Relaxed point defects in Ta12MoO33 (C2)

Each is one defect in a periodic cell, named by the atoms that it adds and removes. Nearby atoms may have rearranged, and its site needn't be the most stable one. Unless it was free, the lattice is the bulk crystal's, which may come from another functional.

One Ta vacancy (Mo3O99Ta35, charge -5), loosely relaxed in r2SCAN:
137
Lattice="0 11.4629 0 -11.1907 5.7315 -0.001 1.3847 5.7315 14.8555" pbc="T T T"
Mo -0.009 0.937 0.029
Mo -11.186 10.468 0.014
O -3.419 1.901 0.135
O -3.453 5.716 0.118
O -3.443 9.547 0.112
O -9.659 5.744 0.247
O -9.694 9.539 0.189
O -9.71 13.357 0.192
Ta -3.45 3.805 0.671
Ta -3.49 7.627 0.678
Ta -3.429 11.443 0.671
O -5.223 3.77 1.192
O -5.212 7.641 1.162
O -5.223 11.487 1.177
O -0.306 1.974 1.312
O -0.198 5.762 1.42
O -0.222 9.518 1.444
O -7.139 5.69 1.463
O -7.167 9.576 1.457
O -7.197 13.365 1.499
Ta -7.031 11.45 2.034
Ta -7.046 15.285 2.041
Ta -7.214 7.633 2.085
O -2.655 3.884 2.309
O -2.653 7.648 2.323
O -2.675 11.395 2.328
O -8.895 7.608 2.488
O -8.905 11.458 2.594
O -8.914 15.279 2.59
O -0.038 3.96 3.435
O 0.073 7.651 3.419
O -0.05 11.35 3.416
Ta -10.588 11.455 3.461
Ta -10.598 15.325 3.46
O -6.365 7.648 3.743
O -6.346 11.447 3.706
O -6.357 15.298 3.71
O -1.54 5.802 4.038
O -1.535 9.497 4.048
O -1.886 13.379 4.07
Ta -1.862 3.79 4.201
Ta -1.873 11.506 4.212
Ta -2.067 7.648 4.261
O -3.691 11.317 4.848
O -3.69 15.439 4.834
O -3.78 7.648 4.87
O -10.021 7.644 5.229
O -9.955 11.502 5.206
O -9.96 15.271 5.204
O -5.578 13.377 5.439
O -5.697 5.724 5.538
O -5.698 9.567 5.544
Ta -5.694 7.645 5.592
Ta -5.459 11.457 5.584
Ta -5.451 15.297 5.577
O -1.209 3.838 6.023
O -1.229 7.645 6.034
O -1.204 11.458 6.026
O -7.426 11.498 6.334
O -7.424 15.259 6.334
O -7.452 7.645 6.376
Ta -9.276 19.11 6.793
Ta -9.11 11.471 6.998
Ta -9.108 15.288 6.995
O -9.684 9.599 7.193
O -9.663 13.381 7.171
O -9.683 17.16 7.199
O -4.857 7.641 7.4
O -4.864 11.499 7.422
O -4.858 15.253 7.417
Ta -0.607 3.837 7.818
O -0.115 5.746 7.753
Ta -0.632 7.648 7.827
O -0.116 9.549 7.755
Ta -0.605 11.458 7.824
O -0.133 13.379 7.761
O -2.307 7.647 8.579
O -2.302 11.459 8.559
O -2.301 15.295 8.558
O -8.566 11.498 8.88
O -8.564 15.265 8.881
O -8.63 19.114 8.903
Ta -4.231 7.643 9.142
Ta -4.186 11.463 9.182
Ta -4.186 15.286 9.178
O -4.174 9.558 9.371
O -4.162 13.375 9.4
O -4.168 17.191 9.372
O 0.197 7.647 9.702
O 0.169 11.467 9.713
O 0.173 15.292 9.708
O -6.049 7.643 9.988
O -6.039 11.464 10.021
O -6.037 15.296 10.02
Ta -7.813 19.11 10.51
Ta -7.772 11.471 10.596
Ta -7.772 15.296 10.595
O -8.281 9.572 10.867
O -8.267 13.383 10.873
O -8.282 17.191 10.87
O -3.431 7.64 11.131
O -3.413 11.455 11.132
O -3.398 15.284 11.127
Ta 0.769 7.66 11.445
O -9.893 11.472 11.439
Ta 0.755 11.479 11.442
O -9.895 15.295 11.446
Ta 0.774 15.303 11.429
O -9.903 19.113 11.477
O -0.896 7.643 12.259
O -0.893 11.453 12.284
O -0.877 15.288 12.28
O -7.182 11.469 12.545
O -7.169 15.279 12.544
O -7.175 19.107 12.537
Ta -2.81 7.634 12.809
Ta -2.831 11.452 12.835
Ta -2.791 15.28 12.82
O -2.622 9.54 13.33
O -2.62 13.367 13.324
O -2.612 17.191 13.322
O -9.604 13.367 13.394
O -9.577 17.172 13.417
O -9.572 21.045 13.414
O -4.612 11.437 13.62
O -4.589 15.302 13.608
O -4.59 19.095 13.634
Ta -6.414 11.445 14.219
Ta -6.361 15.264 14.2
Ta -6.383 19.085 14.17
O -0.116 9.581 14.627
O -0.083 13.368 14.613
O -6.337 13.368 14.678
O -6.38 17.19 14.695
O -0.116 17.16 14.671
O -6.381 20.994 14.7
Mo 1.385 14.305 14.846

One Ta vacancy (Mo3O99Ta35, charge -4, atomic moments summing to 0.9 μB), loosely relaxed in r2SCAN:
137
Lattice="0 11.4629 0 -11.1907 5.7315 -0.001 1.3847 5.7315 14.8555" pbc="T T T"
Mo -0.019 0.935 0.025
Mo -0.006 4.743 0.011
O -3.436 1.903 0.133
O -3.466 5.722 0.124
O -3.458 9.544 0.119
O -9.707 9.54 0.191
O -9.717 13.357 0.182
O -9.669 5.749 0.259
Ta -3.458 3.81 0.671
Ta -3.503 7.628 0.688
Ta -3.439 11.439 0.673
O -5.234 3.787 1.193
O -5.221 7.641 1.223
O -5.235 11.474 1.177
O -0.291 1.977 1.311
O -0.203 5.764 1.419
O -0.221 9.517 1.442
O -7.166 5.707 1.495
O -7.194 9.559 1.488
O -7.2 13.365 1.499
Ta -7.034 11.453 2.04
Ta -7.048 15.281 2.046
Ta -7.194 7.633 2.122
O -2.658 3.879 2.308
O -2.645 7.649 2.32
O -2.684 11.4 2.329
O -8.909 11.46 2.591
O -8.915 15.279 2.589
O -8.895 7.609 2.715
O -0.035 3.954 3.435
O 0.065 7.651 3.425
O -0.05 11.356 3.412
Ta -10.588 11.448 3.459
Ta -10.598 15.332 3.457
O -6.349 11.457 3.71
O -6.359 15.284 3.714
O -6.37 7.649 3.751
O -1.533 5.8 4.029
O -1.528 9.499 4.042
O -1.89 13.379 4.077
Ta -1.868 3.792 4.195
Ta -2.034 7.648 4.249
Ta -1.88 11.503 4.206
O -3.689 3.997 4.832
O -3.69 11.296 4.85
O -3.77 7.648 4.853
O -9.902 7.639 5.119
O -9.954 11.499 5.203
O -9.959 15.275 5.201
O -5.541 13.377 5.446
O -5.707 5.734 5.527
O -5.709 9.556 5.536
Ta -5.593 7.646 5.639
Ta -5.456 11.456 5.583
Ta -5.447 15.299 5.575
O -1.199 3.832 6.012
O -1.233 7.644 6.03
O -1.194 11.464 6.015
O -7.462 7.644 6.314
O -7.42 11.511 6.327
O -7.417 15.247 6.328
Ta -9.228 19.108 6.807
Ta -9.102 11.474 6.99
Ta -9.1 15.283 6.986
O -9.665 9.583 7.16
O -9.665 13.38 7.167
O -9.665 17.174 7.169
O -4.881 7.641 7.431
O -4.866 11.481 7.422
O -4.858 15.272 7.415
O -0.111 5.739 7.746
O -0.115 9.554 7.746
O -0.092 13.378 7.688
Ta -0.606 3.836 7.811
Ta -0.628 7.647 7.827
Ta -0.605 11.457 7.817
O -2.311 7.646 8.568
O -2.299 11.476 8.551
O -2.297 15.279 8.551
O -8.567 11.485 8.872
O -8.569 15.274 8.873
O -8.571 19.112 8.854
Ta -4.211 7.643 9.198
Ta -4.187 11.466 9.18
Ta -4.187 15.284 9.176
O -4.155 9.558 9.377
O -4.164 13.376 9.393
O -4.152 17.191 9.378
O 0.186 7.648 9.697
O 0.178 11.491 9.695
O 0.183 15.263 9.689
O -6.037 7.644 10.012
O -6.041 11.462 10.019
O -6.041 15.297 10.012
Ta -7.81 19.109 10.508
Ta -7.774 11.47 10.592
Ta -7.773 15.295 10.589
O -8.282 9.567 10.858
O -8.276 13.382 10.862
O -8.283 17.193 10.86
O -3.429 7.64 11.139
O -3.425 11.46 11.136
O -3.415 15.281 11.131
Ta 0.762 7.66 11.442
O -9.905 11.468 11.424
Ta 0.749 11.48 11.434
O -9.905 15.297 11.436
Ta 0.767 15.3 11.422
O -9.892 19.112 11.458
O -0.903 7.645 12.261
O -0.902 11.463 12.271
O -0.888 15.279 12.264
O -7.192 11.476 12.549
O -7.174 15.267 12.545
O -7.175 19.106 12.531
Ta -2.811 7.635 12.827
Ta -2.836 11.458 12.835
Ta -2.8 15.278 12.82
O -2.632 9.546 13.335
O -2.628 13.368 13.338
O -2.622 17.187 13.327
O -9.611 13.359 13.386
O -9.588 17.176 13.41
O -9.589 21.042 13.407
O -4.622 11.462 13.632
O -4.599 15.279 13.623
O -4.597 19.096 13.637
Ta -6.421 11.447 14.221
Ta -6.373 15.261 14.204
Ta -6.392 19.085 14.17
O -0.128 9.585 14.626
O -0.097 13.37 14.622
O -6.374 13.369 14.741
O -6.383 17.183 14.697
O -0.129 17.161 14.678
O -6.385 21.001 14.701
Mo 1.375 14.303 14.843

One Mo vacancy (Mo2O99Ta36, charge -6), loosely relaxed in r2SCAN:
137
Lattice="0 11.4629 0 -11.1907 5.7315 -0.001 1.3847 5.7315 14.8555" pbc="T T T"
Mo -0.001 9.26 0
O -9.753 5.175 0.127
O -3.417 5.72 0.146
O -9.797 13.815 0.134
O -3.416 1.84 0.151
O -3.606 9.499 0.167
O -9.445 9.493 0.316
Ta -3.073 11.389 0.581
Ta -3.406 3.766 0.675
Ta -3.287 7.627 0.674
O -5.208 3.786 1.227
O -5.124 7.536 1.226
O -5.092 11.452 1.215
O -0.128 2.457 1.444
O -0.133 5.284 1.392
O -7.211 5.688 1.519
O -7.047 9.511 1.472
O -7.205 13.345 1.514
O -0.311 9.593 1.748
Ta -6.781 11.437 1.938
Ta -6.9 7.605 1.979
Ta -6.969 15.247 2.003
O -2.639 3.822 2.346
O -2.566 7.661 2.348
O -2.557 11.456 2.364
O -8.832 7.638 2.547
O -8.842 11.416 2.559
O -8.869 15.268 2.661
Ta -10.61 7.704 3.071
Ta -10.497 11.461 3.302
O 0.136 7.632 3.425
O 0.132 11.524 3.427
Ta -10.537 15.322 3.434
O 0.143 3.863 3.614
O -6.318 7.629 3.699
O -6.316 11.46 3.707
O -6.325 15.262 3.706
O -1.517 5.746 4
O -1.516 13.407 4.002
O -1.492 9.575 4.129
Ta -1.971 3.849 4.267
Ta -1.963 11.495 4.295
Ta -1.934 7.652 4.381
O -3.711 7.637 4.876
O -3.707 11.493 4.88
O -3.721 15.298 4.864
O -9.949 7.679 5.08
O -9.926 11.531 5.123
O -10.019 15.301 5.234
O -5.626 5.732 5.475
O -5.603 9.554 5.47
O -5.622 13.377 5.492
Ta -5.577 7.643 5.633
Ta -5.573 11.463 5.628
Ta -5.567 15.286 5.629
O -1.254 3.855 6.033
O -1.193 11.519 6.043
O -1.192 7.634 6.072
O -7.456 7.66 6.282
O -7.455 11.468 6.311
O -7.47 15.297 6.283
Ta -9.241 19.13 6.783
Ta -9.189 11.488 6.933
Ta -9.167 15.311 6.996
O -9.691 9.586 7.095
O -9.69 17.215 7.131
O -9.684 13.405 7.164
O -4.902 7.635 7.427
O -4.902 11.453 7.427
O -4.902 15.29 7.427
O -0.114 5.753 7.723
O -0.12 13.405 7.689
O -0.113 9.586 7.759
Ta -0.637 3.848 7.859
Ta -0.615 11.488 7.92
Ta -0.564 7.666 8.071
O -2.348 11.466 8.543
O -2.348 7.659 8.57
O -2.334 15.298 8.571
O -8.612 11.518 8.811
O -8.551 15.317 8.822
O -8.611 19.096 8.782
Ta -4.228 7.642 9.219
Ta -4.229 11.462 9.228
Ta -4.236 15.286 9.225
O -4.201 9.553 9.385
O -4.179 13.377 9.362
O -4.178 17.194 9.379
O 0.213 15.3 9.621
O 0.123 11.535 9.73
O 0.144 7.682 9.775
O -6.092 7.637 9.98
O -6.097 11.495 9.973
O -6.083 15.298 9.99
Ta -7.87 19.115 10.473
Ta -7.841 11.496 10.559
Ta -7.833 15.312 10.587
O -8.312 9.575 10.726
O -8.287 13.407 10.854
O -8.287 17.209 10.854
O -3.488 11.458 11.147
O -3.479 15.262 11.149
O -3.483 7.627 11.153
O -9.947 15.326 11.239
O -9.938 11.525 11.427
Ta 0.733 15.322 11.421
O -9.939 19.096 11.43
Ta 0.693 11.461 11.55
Ta 0.805 7.705 11.781
O -0.936 15.267 12.194
O -0.97 7.637 12.309
O -0.961 11.415 12.294
O -7.248 11.453 12.49
O -7.165 15.285 12.508
O -7.237 19.123 12.507
Ta -2.904 7.603 12.874
Ta -3.022 11.435 12.917
Ta -2.835 15.245 12.852
O -9.495 21.059 13.107
O -2.598 13.344 13.34
O -2.594 17.15 13.335
O -2.755 9.51 13.381
O -9.677 13.925 13.409
O -9.667 16.75 13.462
O -4.711 11.454 13.639
O -4.596 15.247 13.629
O -4.681 19.003 13.625
Ta -6.398 15.229 14.18
Ta -6.518 19.09 14.18
Ta -6.733 11.388 14.274
O -0.357 9.499 14.545
O -6.384 13.302 14.704
O -0.006 13.81 14.718
O -0.053 16.633 14.73
O -6.388 17.184 14.707
O -6.198 20.964 14.688
Mo -9.803 15.582 14.852

One interstitial Ta atom (Mo3O99Ta37, charge +5), loosely relaxed in r2SCAN:
139
Lattice="0 11.4629 0 -11.1907 5.7315 -0.001 1.3847 5.7315 14.8555" pbc="T T T"
Mo 0.001 8.595 0.008
O -3.463 1.904 0.116
O -9.723 5.711 0.15
O -3.457 9.53 0.126
O -3.434 5.727 0.161
O -9.711 9.548 0.166
O -9.713 13.371 0.185
Ta -3.431 3.817 0.687
Ta -3.429 7.61 0.724
Ta -3.406 11.436 0.684
O -5.223 3.817 1.197
O -5.236 7.63 1.173
O -5.19 11.454 1.223
O -0.182 5.727 1.449
O -0.157 1.9 1.454
O -7.209 5.713 1.486
O -7.176 9.538 1.497
O -0.155 9.585 1.455
O -7.164 13.356 1.504
Ta -7.018 7.623 1.959
Ta -6.967 11.443 2.043
Ta -7.013 15.268 1.977
O -2.594 11.45 2.321
O -2.716 3.801 2.39
O -2.804 7.646 2.472
O -8.858 7.638 2.64
O -8.87 11.464 2.58
O -8.865 15.249 2.646
O 0.118 3.823 3.408
O 0.069 7.639 3.405
Ta -10.543 7.651 3.436
Ta -10.515 11.468 3.423
O 0.111 11.457 3.44
Ta -10.548 15.287 3.442
O -6.263 7.566 3.692
O -6.277 15.35 3.706
O -6.334 11.421 3.751
O -1.462 5.717 3.978
O -1.544 9.529 4.043
O -1.509 13.385 4.009
Ta -1.989 3.825 4.254
Ta -1.961 7.596 4.302
Ta -1.991 11.46 4.255
O -3.72 11.514 4.84
O -3.627 15.534 5.134
O -9.959 7.644 5.188
O -9.934 11.476 5.173
O -9.961 15.273 5.19
O -3.482 7.147 5.378
Ta -5.786 7.705 5.539
O -5.3 9.485 5.534
Ta -5.688 15.197 5.531
Ta -5.539 11.421 5.639
O -5.48 13.377 5.589
O -5.446 5.754 5.714
O -1.059 3.829 5.933
O -0.966 7.646 5.927
O -1.184 11.474 5.99
O -7.502 7.768 6.267
O -7.417 11.39 6.273
O -7.454 15.273 6.294
Ta -9.115 11.469 6.995
Ta -9.183 15.286 7.021
Ta -9.247 19.127 7.045
Ta -3.895 5.83 7.083
O -9.676 17.203 7.147
O -9.711 9.576 7.182
O -9.662 13.375 7.187
O -4.937 11.445 7.44
O -4.899 15.605 7.425
O -4.981 7.398 7.476
O -0.048 5.747 7.715
O -0.129 9.543 7.721
O -0.117 13.408 7.715
Ta -0.652 3.89 7.793
Ta -0.636 7.624 7.801
Ta -0.641 11.47 7.823
O -2.493 7.225 8.084
O -2.494 15.795 8.111
O -2.318 11.502 8.533
O -8.535 11.462 8.829
O -8.537 15.306 8.837
O -8.504 19.098 8.822
O -3.991 9.546 9.142
O -4.031 13.433 9.115
O -4.237 17.243 9.125
Ta -4.195 11.486 9.183
Ta -4.269 7.754 9.436
Ta -4.242 15.242 9.38
O -0.045 7.675 9.698
O 0.185 11.47 9.657
O -0.065 15.259 9.694
O -6.015 11.488 10.003
O -6.032 15.24 10.024
O -6.041 7.789 10.08
Ta -7.772 11.479 10.574
Ta -7.834 15.288 10.605
Ta -7.858 19.134 10.623
O -8.342 9.575 10.814
O -8.323 13.373 10.809
O -8.283 17.206 10.839
O -3.351 7.601 11.099
O -3.476 11.485 11.104
O -3.351 15.347 11.077
Ta 0.704 7.654 11.403
O -9.954 11.474 11.359
Ta 0.723 11.476 11.407
O -9.895 15.286 11.383
Ta 0.695 15.314 11.393
O -9.901 19.123 11.366
O -0.931 11.456 12.231
O -0.911 7.651 12.3
O -0.916 15.273 12.297
O -7.193 11.448 12.507
O -7.191 15.27 12.512
O -7.207 19.108 12.526
Ta -2.829 11.465 12.806
Ta -2.788 7.639 12.903
Ta -2.797 15.27 12.881
O -2.629 9.555 13.355
O -9.619 13.373 13.365
O -2.626 13.361 13.351
O -9.646 17.199 13.39
O -2.622 17.182 13.366
O -9.65 20.982 13.372
O -4.612 11.452 13.627
O -4.617 15.263 13.567
O -4.619 19.104 13.567
Ta -6.394 11.432 14.16
Ta -6.397 15.269 14.169
Ta -6.395 19.069 14.175
O -0.102 9.532 14.709
O -6.373 13.358 14.736
O -6.352 17.177 14.705
O -0.095 17.199 14.653
O -6.363 20.993 14.74
Mo -9.804 12.413 14.834
O -0.105 13.374 14.772
Mo 1.378 10.493 14.851

One interstitial Mo atom (Mo4O99Ta36, charge +6), loosely relaxed in r2SCAN:
139
Lattice="0 11.4629 0 -11.1907 5.7315 -0.001 1.3847 5.7315 14.8555" pbc="T T T"
Mo -0.002 8.578 0.026
O -9.718 5.708 0.143
O -9.709 9.542 0.123
O -3.43 9.52 0.139
O -3.453 1.905 0.153
O -3.435 5.736 0.175
O -9.702 13.376 0.196
Ta -3.406 3.84 0.701
Ta -3.435 7.606 0.749
Ta -3.394 11.422 0.714
O -5.252 7.636 1.135
O -5.182 11.44 1.235
O -5.191 3.822 1.278
O -7.22 5.709 1.447
O -0.145 1.912 1.454
O -0.179 5.694 1.457
O -7.202 9.558 1.467
O -0.167 9.575 1.464
O -7.155 13.359 1.493
Ta -7.073 7.64 1.839
Ta -7.022 15.272 1.945
Ta -6.967 11.455 2.041
O -2.572 3.827 2.324
O -2.583 11.436 2.345
O -2.866 7.638 2.524
O -8.857 7.631 2.629
O -8.871 11.468 2.589
O -8.883 15.242 2.606
Ta -10.543 7.636 3.435
O 0.022 7.632 3.406
O 0.115 11.442 3.447
Ta -10.521 11.451 3.421
Ta -10.541 15.288 3.438
O 0.127 3.814 3.466
O -6.281 7.612 3.581
O -6.335 11.443 3.749
O -6.394 15.373 3.731
O -1.477 5.709 4.007
O -1.548 9.526 4.047
O -1.486 13.371 4.019
Ta -1.998 3.797 4.249
Ta -1.916 7.596 4.292
Ta -1.996 11.458 4.28
O -3.774 15.326 4.764
O -3.731 11.557 4.851
O -9.976 7.608 5.185
O -9.954 11.506 5.172
O -9.919 15.229 5.177
Ta -5.897 7.76 5.378
O -3.482 7.133 5.464
O -5.302 9.491 5.506
Ta -5.644 15.223 5.456
Ta -5.549 11.45 5.644
O -5.48 5.834 5.694
O -5.562 13.404 5.668
O -0.99 7.68 5.939
O -1.314 3.86 6.046
O -1.186 11.456 6.006
O -7.555 7.803 6.165
O -7.429 11.366 6.273
O -7.375 15.344 6.394
Ta -9.128 11.442 6.988
Ta -9.138 15.283 7.008
Ta -9.262 19.103 7.044
Mo -4.046 6.16 7.093
O -9.706 9.556 7.131
O -9.67 17.176 7.138
O -9.711 13.364 7.198
O -4.503 15.804 7.256
O -4.921 11.406 7.429
O -5.176 7.461 7.522
O -0.09 5.72 7.719
O -0.155 9.531 7.74
O -0.078 13.374 7.695
Ta -0.592 7.606 7.796
Ta -0.649 11.439 7.846
Ta -0.632 3.826 7.852
O -2.563 7.208 7.993
O -2.333 11.551 8.547
O -2.311 15.36 8.623
O -8.56 11.456 8.819
O -8.618 15.277 8.844
O -8.433 19.095 8.784
O -3.97 9.517 9.145
O -4.24 13.425 9.141
O -4.183 17.292 9.079
Ta -4.207 11.477 9.185
Ta -4.14 15.241 9.394
Ta -4.234 7.767 9.599
O -0.112 7.657 9.716
O 0.19 11.486 9.659
O 0.189 15.253 9.665
O -6.052 15.38 9.855
O -6.024 11.409 9.989
O -6.008 7.758 10.156
Ta -7.779 11.477 10.557
Ta -7.786 15.298 10.551
Ta -7.872 19.125 10.621
O -8.316 9.568 10.825
O -8.297 13.382 10.789
O -8.286 17.202 10.815
O -3.473 11.485 11.101
O -3.289 7.614 11.169
O -3.495 15.347 11.158
Ta 0.714 7.664 11.404
O -9.927 11.487 11.375
Ta 0.732 11.465 11.413
O -9.899 15.285 11.387
Ta 0.735 15.321 11.416
O -9.869 19.113 11.382
O -0.927 11.453 12.233
O -0.947 15.281 12.216
O -0.889 7.649 12.33
O -7.195 11.443 12.487
O -7.132 15.287 12.452
O -7.208 19.097 12.52
Ta -2.822 11.471 12.804
Ta -2.782 15.265 12.917
Ta -2.738 7.641 13.005
O -2.62 9.566 13.385
O -9.606 13.367 13.36
O -2.611 13.36 13.359
O -9.635 17.221 13.39
O -2.6 17.175 13.406
O -9.668 20.975 13.395
O -4.61 11.457 13.618
O -4.594 15.266 13.633
O -4.604 19.101 13.565
Ta -6.397 11.422 14.13
Ta -6.396 15.296 14.131
Ta -6.39 19.067 14.157
O -0.097 9.536 14.654
O -6.39 13.364 14.694
O -6.358 17.186 14.689
O -0.09 17.209 14.668
O -6.348 20.989 14.725
Mo 1.38 10.49 14.834
Mo -9.795 12.418 14.834
O -0.107 13.35 14.814

One interstitial Mo atom (Mo4O99Ta36, charge +5, atomic moments summing to 0.9 μB), loosely relaxed in r2SCAN:
139
Lattice="0 11.4629 0 -11.1907 5.7315 -0.001 1.3847 5.7315 14.8555" pbc="T T T"
Mo -0.002 8.582 0.026
O -3.459 1.903 0.131
O -9.711 9.537 0.132
O -3.429 9.525 0.132
O -9.719 5.709 0.155
O -3.44 5.732 0.161
O -9.704 13.381 0.208
Ta -3.412 3.828 0.684
Ta -3.431 7.609 0.732
Ta -3.403 11.428 0.698
O -5.243 7.638 1.15
O -5.189 11.441 1.228
O -5.193 3.817 1.266
O -0.151 1.916 1.452
O -7.207 5.711 1.467
O -0.182 5.69 1.453
O -7.195 9.552 1.486
O -0.179 9.58 1.462
O -7.158 13.36 1.499
Ta -7.046 7.636 1.895
Ta -6.971 11.455 2.044
Ta -7.013 15.274 1.97
O -2.579 3.819 2.311
O -2.594 11.449 2.335
O -2.829 7.642 2.49
O -8.857 7.628 2.634
O -8.873 11.465 2.588
O -8.886 15.248 2.603
Ta -10.542 7.638 3.439
O 0.049 7.636 3.392
O 0.111 11.447 3.439
Ta -10.524 11.459 3.425
Ta -10.541 15.288 3.44
O 0.128 3.815 3.46
O -6.276 7.607 3.626
O -6.386 15.356 3.739
O -6.335 11.453 3.75
O -1.478 5.713 3.995
O -1.546 9.533 4.042
O -1.485 13.374 4.014
Ta -2 3.801 4.238
Ta -1.935 7.601 4.295
Ta -2.001 11.46 4.27
O -3.733 11.558 4.846
O -3.765 15.304 4.77
O -9.984 7.609 5.19
O -9.95 11.495 5.173
O -9.92 15.246 5.178
O -3.476 7.224 5.42
Ta -5.862 7.75 5.451
O -5.316 9.504 5.509
Ta -5.635 15.229 5.495
O -5.447 5.814 5.646
Ta -5.554 11.452 5.648
O -5.556 13.401 5.683
O -0.949 7.662 5.915
O -1.311 3.871 6.037
O -1.193 11.463 6.001
O -7.555 7.795 6.183
O -7.433 11.376 6.275
O -7.388 15.346 6.388
Ta -9.131 11.451 6.997
Ta -9.143 15.283 7.014
Ta -9.256 19.106 7.048
Mo -3.988 6.118 7.061
O -9.704 9.556 7.134
O -9.675 17.18 7.144
O -9.678 13.367 7.189
O -4.584 15.747 7.292
O -4.929 11.399 7.434
O -5.168 7.455 7.524
O -0.087 5.723 7.716
O -0.154 9.535 7.732
O -0.083 13.376 7.695
Ta -0.633 3.826 7.844
Ta -0.617 7.61 7.788
Ta -0.651 11.442 7.837
O -2.526 7.285 8.002
O -2.334 11.55 8.544
O -2.309 15.315 8.612
O -8.556 11.446 8.829
O -8.458 19.096 8.803
O -8.614 15.287 8.853
O -4.252 13.417 9.136
O -4.121 17.271 9.09
O -3.982 9.523 9.152
Ta -4.21 11.476 9.185
Ta -4.156 15.245 9.358
Ta -4.265 7.751 9.523
O -0.068 7.657 9.702
O 0.182 11.484 9.661
O 0.191 15.264 9.664
O -6.055 15.378 9.88
O -6.026 11.409 10.003
O -6.024 7.752 10.152
Ta -7.779 11.475 10.57
Ta -7.788 15.299 10.565
Ta -7.869 19.125 10.631
O -8.315 9.567 10.841
O -8.298 13.382 10.794
O -8.29 17.202 10.831
O -3.323 7.602 11.137
O -3.471 11.488 11.101
O -3.495 15.337 11.146
Ta 0.716 7.663 11.398
O -9.926 11.486 11.384
Ta 0.729 11.466 11.412
O -9.902 15.286 11.396
Ta 0.732 15.32 11.414
O -9.88 19.114 11.389
O -0.927 11.452 12.237
O -0.946 15.279 12.219
O -0.897 7.649 12.309
O -7.194 11.454 12.503
O -7.135 15.276 12.47
O -7.217 19.096 12.536
Ta -2.825 11.469 12.804
Ta -2.759 7.637 12.949
Ta -2.794 15.268 12.892
O -2.629 9.559 13.365
O -9.608 13.367 13.364
O -2.615 13.362 13.352
O -9.63 17.22 13.392
O -2.608 17.176 13.385
O -9.663 20.982 13.397
O -4.61 11.459 13.621
O -4.595 15.266 13.641
O -4.61 19.097 13.566
Ta -6.395 11.428 14.148
Ta -6.393 15.283 14.149
Ta -6.39 19.07 14.171
O -0.1 9.536 14.642
O -6.383 13.362 14.716
O -6.361 17.183 14.701
O -0.092 17.21 14.664
O -6.347 20.993 14.73
Mo 1.379 10.487 14.833
Mo -9.797 12.418 14.836
O -0.102 13.348 14.793
